CsRbCaCl2Br2 (I4mm)

CsRbCaCl2Br2 was built from Rb2MgCl2Br2 (I4/mmm; itself a constructed crystal) by replacing Mg by Ca, then replacing 50% of the Rb by Cs in an ordered pattern.

Structure relaxed by r2SCAN in our DFT code. Also run on that structure: the hybrid HSE06 (VASP). Relaxed separately: PBEsol (our DFT code) and the machine-learned potential PET-MAD-S 1.6.

Computing times, on virtual CPUs of a shared AMD EPYC server
Method | k-points | One run
r2SCAN (our DFT code) | 5×5×5 | 56 s on 1 CPU
PBEsol (our DFT code) | 5×5×5 | 32 s on 1 CPU
rSCAN (Quantum ESPRESSO) | 5×5×5 | not given
mBEEF (VASP) | 5×5×5 | not given
DD-RSH-CAM (VASP) | 3×3×3 | not given
HSE06 (VASP) | 3×3×3 | not given
PET-MAD-S 1.6 | n/a | under 1 s on 1 CPU
One run is the wall time to compute the 7-atom cell from scratch, at fixed geometry with those k-points, plus any analysis of its bands, orbitals and charges, which differs between methods. One run of DD-RSH-CAM (VASP) leaves out the run for its permittivity.

The formation energy's elemental references include the Br2 molecule.

Property | r2SCAN | HSE06 | PBEsol | PET-MAD-S 1.6
Band gap (eV) | 5.28 | 5.81 | 4.58 | n/a
Formation energy (eV/atom) | −2.412 | n/a | −2.164 | −2.423
Volume per atom (Å³) | 36.58 | n/a | 35.31 | 36.62
Bulk modulus (GPa) | n/a | n/a | 18 | 18
Harmonic-mean electron mass (m_e) | 0.401 | n/a | 0.379 | n/a
Harmonic-mean hole mass (m_e) | n/a | n/a | 2.13 | n/a

In r2SCAN the gap is nearly direct; the valence edge is mainly Br p. The hybrid DD-RSH-CAM in the program VASP disagrees on the band gap, giving 7.85 eV.

At 0 K, r2SCAN finds no imaginary vibration at the zone centre.

data_CsRbCaCl2Br2
_symmetry_space_group_name_H-M 'I4mm'
_symmetry_Int_Tables_number 107
_cell_length_a 5.369
_cell_length_b 5.369
_cell_length_c 17.765
_cell_angle_alpha 90
_cell_angle_beta 90
_cell_angle_gamma 90
loop_
_atom_site_label
_atom_site_fract_x
_atom_site_fract_y
_atom_site_fract_z
Ca1 0 0 0.0004
Cl1 0 0.5 0.4975
Br1 0 0 0.8388
Br2 0 0 0.1638
Cs1 0 0 0.6397
Rb1 0 0 0.3622

Ca has 2 Br at 2.87 to 2.90 and 4 Cl at 2.68 Å.